Relaxed structures: Fm-3m Cu(110) on I-42d AgAlSe2(101)

12 cells of Cu(110) on 3 of AgAlSe2(101), with [2-2-1] along [1-3-1]; the film is strained by +2.5% and +0.4% in the plane and −0.8% along its normal. The learned potential PET-MAD placed the film on the substrate, for up to three pairs of terminations. DFT then relaxed up to 6 Å on each side of the interface, with the rest of the substrate held and the rest of the film rigid, and the same atoms of each slab alone.

The interface (Ag24Al24Cu120Se48), relaxed in r2SCAN+rVV10:
216
Lattice="8.9642 6.2045 0 -8.9642 6.2045 0 0 0 46.08" pbc="T T F"
Se -7.383 6.733 7.035
Se -1.407 6.733 7.035
Se 4.569 6.733 7.035
Se -4.319 4.367 7.859
Se 1.657 4.367 7.859
Se -1.331 10.572 7.859
Al 2.615 2.254 8.143
Al -0.373 8.458 8.143
Al 5.603 8.458 8.143
Al -2.96 6.144 8.695
Al 3.016 6.144 8.695
Al 0.028 12.348 8.695
Se -1.349 1.885 9.282
Se -4.338 8.09 9.282
Se 1.639 8.09 9.282
Ag 0.173 3.979 9.988
Ag -2.815 10.183 9.988
Ag 3.161 10.183 9.988
Se -7.697 5.691 10.714
Se -1.721 5.691 10.714
Se 4.255 5.691 10.714
Ag -5.964 7.609 11.301
Ag 0.012 7.609 11.301
Ag 5.988 7.609 11.301
Se -4.482 3.408 12.205
Se 1.494 3.408 12.205
Se -1.494 9.613 12.205
Al -2.988 5.214 12.668
Al 2.988 5.214 12.668
Al 0 11.418 12.668
Se -1.276 0.92 13.323
Se -4.264 7.125 13.323
Se 1.712 7.125 13.323
Al 0 2.831 13.978
Al -2.988 9.036 13.978
Al 2.988 9.036 13.978
Se -1.494 4.637 14.442
Se 4.482 4.637 14.442
Se 1.494 10.842 14.442
Ag -5.976 6.653 15.287
Ag 0 6.653 15.287
Ag 5.976 6.653 15.287
Se 1.276 2.359 15.942
Se -1.712 8.564 15.942
Se 4.264 8.564 15.942
Ag -2.988 4.27 16.596
Ag 2.988 4.27 16.596
Ag 0 10.475 16.596
Se -4.482 6.286 17.442
Se 1.494 6.286 17.442
Se 7.47 6.286 17.442
Al 0 1.887 17.906
Al -2.988 8.092 17.906
Al 2.988 8.092 17.906
Se -1.276 3.798 18.561
Se 4.7 3.798 18.561
Se 1.712 10.003 18.561
Al -5.976 5.709 19.215
Al 0 5.709 19.215
Al 5.976 5.709 19.215
Se 1.494 1.311 19.679
Se -1.494 7.515 19.679
Se 4.482 7.515 19.679
Ag -2.988 3.326 20.525
Ag 2.988 3.326 20.525
Ag 0 9.531 20.525
Se -4.7 5.237 21.179
Se 1.276 5.237 21.179
Se 7.252 5.237 21.179
Ag 3.039 7.075 21.795
Ag 0.096 0.854 21.886
Ag -2.764 6.95 21.955
Se -4.388 9.008 22.548
Se -1.47 2.87 22.616
Se 1.553 9.068 22.649
Al 5.879 4.718 23.039
Al -5.946 4.717 23.151
Al 0.056 4.653 23.169
Se -7.137 6.681 23.842
Se 4.529 6.534 23.867
Se -1.305 6.413 24.085
Al -3.112 2.299 24.265
Al -0.002 8.412 24.36
Al 3.202 2.389 24.458
Se -1.266 10.428 24.468
Se -4.418 4.2 24.931
Se 1.717 4.245 24.854
Ag -8.759 6.079 25.871
Se -1.873 1.522 26.115
Se -4.331 8.423 26.396
Ag -2.014 4.972 26.527
Ag 3.688 6.45 26.494
Ag -6.531 4.672 26.613
Se 0.804 8.424 26.632
Ag 0.707 2.626 26.651
Ag 6.559 4.543 26.712
Cu -4.368 4.613 28.049
Cu 1.521 6.626 28.038
Cu 5.906 6.743 28.019
Cu -3.052 6.816 28.014
Cu 3.064 8.698 28.033
Cu 2.964 2.501 28.058
Cu -1.569 2.711 28.095
Cu 4.423 4.551 28.107
Cu 0.018 4.66 28.144
Cu -7.473 6.673 28.101
Cu -1.365 8.75 28.072
Cu 0.047 10.832 28.06
Cu 2.225 4.6 29.244
Cu -2.25 4.721 29.241
Cu 3.732 6.65 29.218
Cu -0.754 6.695 29.248
Cu 8.196 6.708 29.229
Cu 0.752 2.54 29.285
Cu -5.226 6.665 29.263
Cu -3.684 8.79 29.308
Cu 0.786 8.761 29.347
Cu 5.208 8.763 29.283
Cu -2.219 10.85 29.28
Cu 2.296 10.815 29.256
Cu -1.511 2.572 30.506
Cu 3.008 2.556 30.502
Cu -4.468 4.628 30.511
Cu 4.479 4.623 30.541
Cu -7.458 6.69 30.536
Cu -2.983 6.723 30.505
Cu 1.49 6.661 30.506
Cu 5.976 6.702 30.502
Cu 3.002 8.735 30.51
Cu -1.482 8.769 30.517
Cu 0.015 10.845 30.519
Cu -0.006 4.624 30.552
Cu -2.245 4.637 31.747
Cu -5.223 6.693 31.747
Cu 3.739 6.685 31.745
Cu 8.222 6.7 31.734
Cu 0.748 2.556 31.762
Cu 2.245 4.613 31.756
Cu -0.748 6.694 31.752
Cu -3.732 8.771 31.776
Cu 0.753 8.758 31.767
Cu 5.229 8.768 31.768
Cu -2.241 10.839 31.758
Cu 2.254 10.819 31.751
Cu -1.491 2.561 32.986
Cu 2.984 2.551 32.987
Cu -4.481 4.627 32.989
Cu 0 4.628 32.996
Cu 4.481 4.632 33.002
Cu -7.467 6.688 32.993
Cu -2.985 6.695 32.987
Cu 1.499 6.687 32.986
Cu 5.981 6.699 32.981
Cu -1.49 8.762 32.988
Cu 2.993 8.757 32.992
Cu 0.001 10.831 32.99
Cu 0.748 2.557 34.232
Cu -2.24 4.625 34.232
Cu 2.242 4.625 34.232
Cu -5.228 6.693 34.232
Cu -0.746 6.693 34.232
Cu 3.736 6.693 34.232
Cu 8.218 6.693 34.232
Cu -3.734 8.761 34.232
Cu 0.748 8.761 34.232
Cu 5.23 8.761 34.232
Cu -2.24 10.83 34.232
Cu 2.242 10.83 34.232
Cu -1.493 2.557 35.459
Cu 2.989 2.556 35.459
Cu -4.481 4.625 35.459
Cu 0.001 4.625 35.459
Cu 4.483 4.625 35.459
Cu -7.469 6.693 35.459
Cu -2.987 6.693 35.459
Cu 1.495 6.693 35.459
Cu 5.978 6.693 35.459
Cu -1.493 8.761 35.459
Cu 2.99 8.761 35.459
Cu 0.001 10.829 35.459
Cu 0.748 2.555 36.679
Cu -2.24 4.623 36.679
Cu 2.242 4.623 36.679
Cu -5.228 6.692 36.679
Cu -0.746 6.692 36.679
Cu 3.736 6.692 36.679
Cu 8.218 6.692 36.679
Cu -3.735 8.76 36.679
Cu 0.748 8.76 36.679
Cu 5.23 8.76 36.679
Cu -2.241 10.828 36.679
Cu 2.242 10.828 36.679
Cu -1.491 2.553 37.975
Cu 2.991 2.553 37.975
Cu -4.479 4.621 37.975
Cu 0.003 4.621 37.975
Cu 4.485 4.621 37.975
Cu -7.467 6.689 37.975
Cu -2.985 6.689 37.975
Cu 1.497 6.689 37.975
Cu 5.979 6.689 37.975
Cu -1.491 8.758 37.975
Cu 2.991 8.758 37.975
Cu 0.003 10.826 37.975
Cu 0.752 2.553 39.082
Cu -2.236 4.622 39.082
Cu 2.246 4.622 39.082
Cu -5.224 6.69 39.082
Cu -0.742 6.69 39.082
Cu 3.74 6.69 39.082
Cu 8.222 6.69 39.082
Cu -3.73 8.758 39.082
Cu 0.752 8.758 39.082
Cu 5.234 8.758 39.082
Cu -2.236 10.826 39.082
Cu 2.246 10.826 39.082

The strained slab of Fm-3m Cu(110) alone (Cu120), relaxed in r2SCAN+rVV10:
120
Lattice="8.9642 6.2045 0 -8.9642 6.2045 0 0 0 24" pbc="T T F"
Cu -1.495 2.558 6.534
Cu 2.986 2.557 6.534
Cu -4.486 4.627 6.534
Cu -0.002 4.625 6.534
Cu 4.481 4.626 6.534
Cu -7.471 6.693 6.534
Cu -2.991 6.695 6.534
Cu 1.492 6.693 6.534
Cu 5.975 6.695 6.534
Cu -1.496 8.761 6.535
Cu 2.984 8.763 6.534
Cu 0.001 10.827 6.536
Cu 0.747 2.558 7.637
Cu -2.241 4.628 7.635
Cu 2.241 4.625 7.636
Cu -5.229 6.695 7.638
Cu -0.749 6.693 7.637
Cu 3.735 6.695 7.636
Cu 8.218 6.693 7.636
Cu -3.735 8.764 7.637
Cu 0.745 8.759 7.64
Cu 5.228 8.764 7.636
Cu -2.241 10.831 7.636
Cu 2.24 10.831 7.639
Cu -1.494 2.559 8.935
Cu 2.989 2.56 8.936
Cu -4.481 4.627 8.936
Cu 0 4.628 8.936
Cu 4.483 4.628 8.935
Cu -7.469 6.696 8.936
Cu -2.988 6.696 8.935
Cu 1.495 6.696 8.935
Cu 5.977 6.697 8.935
Cu -1.493 8.763 8.936
Cu 2.988 8.765 8.936
Cu 0.001 10.832 8.936
Cu 0.747 2.558 10.148
Cu -2.24 4.626 10.148
Cu 2.242 4.626 10.148
Cu -5.229 6.695 10.149
Cu -0.747 6.694 10.149
Cu 3.736 6.695 10.148
Cu 8.217 6.694 10.148
Cu -3.735 8.763 10.149
Cu 0.747 8.763 10.149
Cu 5.229 8.763 10.149
Cu -2.242 10.831 10.148
Cu 2.242 10.831 10.15
Cu -1.494 2.558 11.383
Cu 2.986 2.557 11.384
Cu -4.482 4.626 11.383
Cu -0.001 4.625 11.383
Cu 4.48 4.625 11.383
Cu -7.472 6.693 11.383
Cu -2.988 6.694 11.383
Cu 1.494 6.694 11.384
Cu 5.976 6.694 11.383
Cu -1.495 8.761 11.383
Cu 2.988 8.762 11.383
Cu -0.002 10.83 11.383
Cu 0.746 2.556 12.617
Cu -2.243 4.624 12.617
Cu 2.24 4.624 12.617
Cu -5.231 6.692 12.617
Cu -0.748 6.692 12.617
Cu 3.734 6.692 12.617
Cu 8.216 6.692 12.617
Cu -3.736 8.761 12.617
Cu 0.746 8.761 12.617
Cu 5.228 8.761 12.617
Cu -2.242 10.829 12.617
Cu 2.24 10.829 12.617
Cu -1.495 2.556 13.844
Cu 2.987 2.556 13.844
Cu -4.483 4.624 13.844
Cu -0.001 4.624 13.844
Cu 4.481 4.624 13.844
Cu -7.471 6.692 13.844
Cu -2.989 6.692 13.844
Cu 1.493 6.692 13.844
Cu 5.975 6.692 13.844
Cu -1.495 8.76 13.844
Cu 2.987 8.76 13.844
Cu -0.001 10.828 13.844
Cu 0.745 2.554 15.064
Cu -2.243 4.623 15.064
Cu 2.239 4.623 15.064
Cu -5.231 6.691 15.064
Cu -0.749 6.691 15.064
Cu 3.733 6.691 15.064
Cu 8.215 6.691 15.064
Cu -3.737 8.759 15.064
Cu 0.745 8.759 15.064
Cu 5.227 8.759 15.064
Cu -2.243 10.827 15.064
Cu 2.239 10.827 15.064
Cu -1.494 2.552 16.36
Cu 2.988 2.552 16.36
Cu -4.482 4.62 16.36
Cu 0 4.62 16.36
Cu 4.482 4.62 16.36
Cu -7.47 6.689 16.36
Cu -2.988 6.689 16.36
Cu 1.494 6.689 16.36
Cu 5.976 6.689 16.36
Cu -1.494 8.757 16.36
Cu 2.988 8.757 16.36
Cu 0 10.825 16.36
Cu 0.749 2.553 17.466
Cu -2.239 4.621 17.466
Cu 2.243 4.621 17.466
Cu -5.227 6.689 17.466
Cu -0.745 6.689 17.466
Cu 3.737 6.689 17.466
Cu 8.219 6.689 17.466
Cu -3.733 8.757 17.466
Cu 0.749 8.757 17.466
Cu 5.231 8.757 17.466
Cu -2.239 10.825 17.466
Cu 2.243 10.825 17.466

The interface (Ag24Al24Cu120Se48), relaxed in r2SCAN+rVV10:
216
Lattice="8.9642 6.2045 0 -8.9642 6.2045 0 0 0 46.08" pbc="T T F"
Se -2.108 2.917 7.031
Se 3.868 2.917 7.031
Se 0.88 9.122 7.031
Ag -0.241 1.438 7.627
Ag -3.229 7.642 7.627
Ag 2.747 7.642 7.627
Ag -0.334 4.197 8.404
Ag 5.642 4.197 8.404
Ag 2.654 10.402 8.404
Se -7.333 6.631 8.892
Se -1.357 6.631 8.892
Se 4.619 6.631 8.892
Al -2.907 2.38 9.175
Al 3.069 2.38 9.175
Al 0.081 8.584 9.175
Se -4.24 4.245 9.954
Se 1.736 4.245 9.954
Se -1.252 10.45 9.954
Al -2.987 6.187 10.599
Al 2.989 6.187 10.599
Al 0.001 12.392 10.599
Se -1.502 1.778 11.054
Se -4.49 7.982 11.054
Se 1.486 7.982 11.054
Ag 0 3.775 11.899
Ag -2.988 9.979 11.899
Ag 2.988 9.979 11.899
Se -7.688 5.686 12.554
Se -1.712 5.686 12.554
Se 4.264 5.686 12.554
Ag -5.976 7.597 13.209
Ag 0 7.597 13.209
Ag 5.976 7.597 13.209
Se -4.482 3.408 14.054
Se 1.494 3.408 14.054
Se -1.494 9.613 14.054
Al -2.988 5.214 14.518
Al 2.988 5.214 14.518
Al 0 11.418 14.518
Se -1.276 0.92 15.173
Se -4.264 7.125 15.173
Se 1.712 7.125 15.173
Al 0 2.831 15.828
Al -2.988 9.036 15.828
Al 2.988 9.036 15.828
Se -1.494 4.637 16.291
Se 4.482 4.637 16.291
Se 1.494 10.842 16.291
Ag -5.976 6.653 17.137
Ag 0 6.653 17.137
Ag 5.976 6.653 17.137
Se 1.276 2.359 17.791
Se -1.712 8.564 17.791
Se 4.264 8.564 17.791
Ag -2.988 4.27 18.446
Ag 2.988 4.27 18.446
Ag 0 10.475 18.446
Se -4.482 6.286 19.292
Se 1.494 6.286 19.292
Se 7.47 6.286 19.292
Al 0 1.887 19.756
Al -2.988 8.092 19.756
Al 2.988 8.092 19.756
Se -1.276 3.798 20.41
Se 4.7 3.798 20.41
Se 1.712 10.003 20.41
Al -5.976 5.709 21.065
Al 0 5.709 21.065
Al 5.976 5.709 21.065
Se 1.494 1.311 21.529
Se -1.494 7.515 21.529
Se 4.482 7.515 21.529
Ag -3.011 3.339 22.367
Ag 3.027 3.309 22.428
Ag -0.024 9.582 22.402
Se 7.181 5.236 23.048
Se -4.686 5.28 22.97
Se 1.373 5.321 22.976
Ag 0.02 0.874 23.69
Ag -2.835 7.037 23.723
Ag 3.505 6.914 23.943
Se 1.782 8.932 24.261
Se -1.516 2.887 24.509
Se -4.436 8.954 24.535
Al 0.008 4.684 24.795
Al -6.039 4.73 24.853
Al 5.973 4.558 25.054
Se -1.214 6.539 25.741
Se -7.26 6.633 25.703
Se 4.781 6.314 26.145
Al 0.45 8.267 26.141
Se -0.87 10.409 26.133
Se -4.213 4.736 26.389
Se 1.612 4.1 26.507
Al -5.715 8.393 26.546
Al -2.26 3.152 26.798
Cu 3.231 5.389 27.894
Cu 0.016 3.208 28.046
Cu -1.374 5.324 27.976
Cu 6.013 7.308 28.024
Cu -2.846 7.381 28.033
Cu 1.483 1.042 28.066
Cu -5.954 5.231 28.057
Cu 1.63 7.455 28.118
Cu 4.457 9.305 28.099
Cu 7.557 5.275 28.157
Cu -4.254 9.433 28.166
Cu 0.124 9.452 28.195
Cu -5.139 7.375 29.108
Cu -2.158 3.208 29.217
Cu 2.369 3.2 29.174
Cu -3.646 5.3 29.24
Cu 0.907 5.312 29.22
Cu -0.699 1.146 29.26
Cu 5.339 5.278 29.315
Cu -0.629 7.344 29.258
Cu 3.801 7.34 29.334
Cu -2.11 9.403 29.328
Cu 2.318 9.438 29.335
Cu 0.841 11.486 29.351
Cu -1.38 5.269 30.439
Cu 3.084 5.262 30.444
Cu 1.594 1.176 30.475
Cu -4.383 3.209 30.522
Cu 0.123 3.215 30.494
Cu -5.868 5.318 30.495
Cu -2.899 7.346 30.474
Cu 6.061 7.358 30.512
Cu 4.579 3.231 30.557
Cu 7.561 5.299 30.551
Cu 1.587 7.339 30.55
Cu 0.088 9.424 30.594
Cu -2.127 3.216 31.728
Cu 2.341 3.221 31.718
Cu -3.627 5.28 31.723
Cu 0.836 5.277 31.73
Cu -0.668 7.341 31.75
Cu -5.128 7.361 31.705
Cu -0.64 1.165 31.757
Cu 5.312 5.304 31.78
Cu 3.819 7.34 31.783
Cu -2.161 9.418 31.785
Cu 2.348 9.424 31.781
Cu 0.851 11.513 31.791
Cu 1.602 1.166 32.973
Cu -4.372 3.218 32.988
Cu 0.103 3.224 32.983
Cu 4.562 3.214 33.001
Cu -5.865 5.295 32.976
Cu -1.403 5.284 32.968
Cu 3.068 5.277 32.969
Cu 7.565 5.292 32.995
Cu -2.903 7.343 32.972
Cu 1.579 7.348 32.997
Cu 6.081 7.364 32.984
Cu 0.093 9.425 33.008
Cu -0.652 1.151 34.231
Cu -2.146 3.22 34.231
Cu 2.336 3.22 34.231
Cu -3.64 5.288 34.231
Cu 0.842 5.288 34.231
Cu 5.324 5.288 34.231
Cu -5.134 7.356 34.231
Cu -0.652 7.356 34.231
Cu 3.83 7.356 34.231
Cu -2.146 9.424 34.231
Cu 2.336 9.424 34.231
Cu 0.842 11.492 34.231
Cu 1.589 1.151 35.458
Cu -4.387 3.219 35.458
Cu 0.095 3.219 35.458
Cu 4.577 3.219 35.458
Cu -5.881 5.287 35.458
Cu -1.399 5.287 35.458
Cu 3.083 5.287 35.458
Cu 7.565 5.287 35.458
Cu -2.893 7.356 35.458
Cu 1.589 7.356 35.458
Cu 6.071 7.356 35.458
Cu 0.095 9.424 35.458
Cu -0.651 1.15 36.677
Cu -2.145 3.218 36.677
Cu 2.337 3.218 36.677
Cu -3.639 5.286 36.677
Cu 0.843 5.286 36.677
Cu 5.325 5.286 36.677
Cu -5.133 7.354 36.677
Cu -0.651 7.354 36.677
Cu 3.831 7.354 36.677
Cu -2.145 9.423 36.677
Cu 2.337 9.423 36.677
Cu 0.843 11.491 36.677
Cu 1.587 1.148 37.973
Cu -4.389 3.216 37.973
Cu 0.093 3.216 37.973
Cu 4.575 3.216 37.973
Cu -5.883 5.284 37.973
Cu -1.401 5.284 37.973
Cu 3.081 5.284 37.973
Cu 7.563 5.284 37.973
Cu -2.895 7.352 37.973
Cu 1.587 7.352 37.973
Cu 6.069 7.352 37.973
Cu 0.093 9.421 37.973
Cu -0.655 1.148 39.08
Cu -2.149 3.216 39.08
Cu 2.333 3.216 39.08
Cu -3.643 5.284 39.08
Cu 0.839 5.284 39.08
Cu 5.321 5.284 39.08
Cu -5.137 7.353 39.08
Cu -0.655 7.353 39.08
Cu 3.827 7.353 39.08
Cu -2.149 9.421 39.08
Cu 2.333 9.421 39.08
Cu 0.839 11.489 39.08
